Relaxed point defects in NbTa4C5 (I4/m)

Each is one defect in a periodic cell, named by the atoms that it adds and removes. Nearby atoms may have rearranged, and its site needn't be the most stable one. Unless it was free, the lattice is the bulk crystal's, which may come from another functional.

One interstitial H atom (C10HNb2Ta8), relaxed in r2SCAN with the lattice free:
21
Lattice="3.5667 -3.5502 2.2384 -0.0146 7.0983 0.0198 -7.1372 14.2238 4.519" pbc="T T T"
Nb -0.015 7.169 0.16
C 2.8 -1.381 2.211
Ta 2.14 0.754 2.193
C 1.386 2.851 2.224
C -1.422 4.281 2.229
Ta 0.741 4.974 2.244
Ta -2.18 6.358 2.241
C -2.852 8.507 2.235
C -0.027 7.112 2.251
Ta -0.781 9.252 2.262
Nb -0.016 7.098 4.384
Ta -2.762 8.394 4.434
C -0.745 9.264 4.484
C -3.563 10.728 4.452
Ta -1.43 11.457 4.528
Ta -4.365 12.828 4.467
C -2.193 13.468 4.49
C -4.989 14.978 4.493
Ta -5.888 17.023 4.467
C -6.45 19.202 4.491
H -3.961 17.003 5.124
